Relaxed surfaces of Pd3GeSn2 (Pnma)

Miller indices refer to the conventional cell with roughly a = 6.1 Å, b = 3.8 Å, c = 19.2 Å. A slab's termination, or an adsorbate's site, needn't be the most stable one. Unless it was free, the lattice is the bulk crystal's, which may come from another functional.

A (013) slab (12 Ge, 36 Pd and 24 Sn atoms), relaxed in RPBE:
72
Lattice="6.1689 0 0 0 22.8143 0 0 0 23.1947" pbc="T T F"
Sn 4.216 4.661 7.045
Sn 5.038 16.068 7.045
Sn 5.097 8.579 7.079
Sn 4.157 19.986 7.079
Ge 5.015 0.75 7.624
Ge 4.238 12.157 7.624
Pd 6.158 6.218 8.156
Pd 3.089 7.007 8.172
Pd 3.095 17.626 8.156
Pd 6.164 18.414 8.172
Pd 3.169 2.313 8.265
Pd 6.084 13.721 8.265
Pd 6.06 3.071 8.357
Pd 3.121 9.96 8.408
Pd 3.193 14.479 8.357
Pd 6.132 21.367 8.408
Pd 5.99 10.669 8.765
Pd 3.263 22.076 8.765
Ge 1.201 8.452 9.012
Ge 1.883 19.859 9.012
Sn 1.94 4.682 9.189
Sn 1.145 16.09 9.189
Sn 1.182 0.856 9.407
Sn 1.902 12.263 9.407
Sn 4.73 6.778 10.345
Sn 4.524 18.185 10.345
Sn 4.397 2.939 10.571
Sn 4.857 14.346 10.571
Ge 4.228 10.393 10.711
Ge 5.025 21.8 10.711
Pd 0.101 4.685 11.329
Pd 0.088 8.864 11.287
Pd 2.983 16.092 11.329
Pd 2.997 20.271 11.287
Pd 3.15 0.638 11.418
Pd 6.103 12.045 11.418
Pd 3.019 5.175 11.777
Pd 0.065 16.582 11.777
Pd 6.068 1.127 11.865
Pd 3.172 8.356 11.908
Pd 3.185 12.534 11.865
Pd 6.081 19.763 11.908
Ge 1.144 6.827 12.483
Ge 1.941 18.234 12.483
Sn 1.772 2.874 12.623
Sn 1.312 14.281 12.623
Sn 1.645 10.442 12.85
Sn 1.439 21.849 12.85
Sn 4.987 4.956 13.788
Sn 4.266 16.363 13.788
Sn 4.229 1.13 14.006
Sn 5.024 12.537 14.006
Ge 4.285 8.768 14.183
Ge 4.968 20.175 14.183
Pd 2.906 6.55 14.429
Pd 0.179 17.958 14.429
Pd 0.109 2.741 14.838
Pd 0.037 7.26 14.787
Pd 2.976 14.148 14.838
Pd 3.048 18.667 14.787
Pd 3 3.499 14.93
Pd 0.085 14.906 14.93
Pd 0.005 10.213 15.023
Pd 3.074 11.001 15.039
Pd 3.08 21.62 15.023
Pd 0.011 22.409 15.039
Ge 1.154 5.063 15.571
Ge 1.931 16.47 15.571
Sn 1.953 1.151 16.15
Sn 2.012 8.64 16.116
Sn 1.131 12.558 16.15
Sn 1.072 20.048 16.116

A (013) slab with CO added as an adsorbate (1 C, 12 Ge, 1 O, 36 Pd and 24 Sn atoms), relaxed in RPBE with the first 36 atoms held:
74
Lattice="6.1689 0 0 0 22.8143 0 0 0 23.1947" pbc="T T F"
Sn 4.216 4.661 5.795
Sn 5.097 8.579 5.829
Sn 5.038 16.068 5.795
Sn 4.157 19.986 5.829
Ge 5.015 0.75 6.374
Ge 4.238 12.157 6.374
Pd 6.158 6.218 6.906
Pd 3.089 7.007 6.922
Pd 3.095 17.626 6.906
Pd 6.164 18.414 6.922
Pd 3.169 2.313 7.015
Pd 6.084 13.721 7.015
Pd 6.06 3.071 7.107
Pd 3.193 14.479 7.107
Pd 3.121 9.96 7.158
Pd 6.132 21.367 7.158
Pd 5.99 10.669 7.515
Pd 3.263 22.076 7.515
Ge 1.201 8.452 7.762
Ge 1.883 19.859 7.762
Sn 1.94 4.682 7.939
Sn 1.145 16.09 7.939
Sn 1.182 0.856 8.157
Sn 1.902 12.263 8.157
Sn 4.73 6.778 9.095
Sn 4.524 18.185 9.095
Sn 4.397 2.939 9.321
Sn 4.857 14.346 9.321
Ge 4.228 10.393 9.461
Ge 5.025 21.8 9.461
Pd 0.101 4.685 10.079
Pd 2.983 16.092 10.079
Pd 3.15 0.638 10.168
Pd 6.103 12.045 10.168
Pd 3.172 8.356 10.658
Pd 6.081 19.763 10.658
Pd 0.091 8.854 10.036
Pd 3 20.275 10.03
Pd 3.029 5.166 10.526
Pd 0.079 16.588 10.499
Pd 6.074 1.124 10.614
Pd 3.155 12.567 10.646
Ge 1.153 6.816 11.239
Ge 1.961 18.24 11.216
Sn 1.778 2.872 11.379
Sn 1.258 14.312 11.477
Sn 1.646 10.441 11.582
Sn 1.449 21.85 11.609
Sn 5.005 4.936 12.542
Sn 4.322 16.359 12.489
Sn 4.248 1.117 12.757
Sn 5.068 12.526 12.753
Ge 4.312 8.725 12.925
Ge 5.018 20.177 12.957
Pd 2.921 6.526 13.175
Pd 0.234 17.948 13.151
Pd 0.063 7.238 13.546
Pd 3.095 18.676 13.504
Pd 0.125 2.724 13.596
Pd 2.986 14.141 13.568
Pd 3.016 3.483 13.685
Pd 3.149 10.943 13.73
Pd 0.032 10.189 13.767
Pd 3.103 21.611 13.777
Pd 0.036 22.4 13.808
Pd 0.056 14.9 13.992
Ge 1.172 5.045 14.341
Ge 2.056 16.49 14.32
Sn 1.983 1.143 14.918
Sn 2.036 8.613 14.87
Sn 1.262 12.439 14.929
Sn 1.121 20.021 14.871
C 5.524 15.175 15.82
O 5.169 15.357 16.902

A (013) slab with CO added as an adsorbate (1 C, 12 Ge, 1 O, 36 Pd and 24 Sn atoms), relaxed in RPBE with the first 36 atoms held:
74
Lattice="6.1689 0 0 0 22.8143 0 0 0 23.1947" pbc="T T F"
Sn 4.216 4.661 5.795
Sn 5.097 8.579 5.829
Sn 5.038 16.068 5.795
Sn 4.157 19.986 5.829
Ge 5.015 0.75 6.374
Ge 4.238 12.157 6.374
Pd 6.158 6.218 6.906
Pd 3.089 7.007 6.922
Pd 3.095 17.626 6.906
Pd 6.164 18.414 6.922
Pd 3.169 2.313 7.015
Pd 6.084 13.721 7.015
Pd 6.06 3.071 7.107
Pd 3.193 14.479 7.107
Pd 3.121 9.96 7.158
Pd 6.132 21.367 7.158
Pd 5.99 10.669 7.515
Pd 3.263 22.076 7.515
Ge 1.201 8.452 7.762
Ge 1.883 19.859 7.762
Sn 1.94 4.682 7.939
Sn 1.145 16.09 7.939
Sn 1.182 0.856 8.157
Sn 1.902 12.263 8.157
Sn 4.73 6.778 9.095
Sn 4.524 18.185 9.095
Sn 4.397 2.939 9.321
Sn 4.857 14.346 9.321
Ge 4.228 10.393 9.461
Ge 5.025 21.8 9.461
Pd 0.101 4.685 10.079
Pd 2.983 16.092 10.079
Pd 3.15 0.638 10.168
Pd 6.103 12.045 10.168
Pd 3.172 8.356 10.658
Pd 6.081 19.763 10.658
Pd 0.089 8.865 10.033
Pd 2.988 20.267 10.036
Pd 3.008 5.165 10.52
Pd 0.059 16.578 10.523
Pd 6.107 1.165 10.643
Pd 3.186 12.536 10.618
Ge 1.155 6.84 11.233
Ge 1.936 18.227 11.236
Sn 1.308 14.28 11.374
Sn 1.754 2.923 11.567
Sn 1.645 10.446 11.602
Sn 1.435 21.848 11.601
Sn 5.025 5.006 12.486
Sn 4.259 16.353 12.539
Sn 4.187 1.064 12.701
Sn 5.027 12.524 12.759
Ge 4.947 20.148 12.935
Ge 4.296 8.757 12.951
Pd 2.928 6.545 13.15
Pd 0.171 17.945 13.172
Pd 0.063 7.261 13.547
Pd 3.027 18.656 13.545
Pd 2.975 14.138 13.584
Pd 0.08 14.894 13.682
Pd 0.02 10.203 13.78
Pd 3.078 10.988 13.79
Pd 3.051 21.6 13.792
Pd 6.119 22.371 13.767
Pd 6.083 2.786 13.862
Pd 3.149 3.479 13.93
Ge 1.922 16.46 14.328
Ge 1.231 5.096 14.377
Sn 1.856 1.084 14.927
Sn 2.027 8.625 14.887
Sn 1.135 12.548 14.909
Sn 1.053 20.024 14.885
C 4.574 3.318 15.437
O 4.746 3.411 16.589
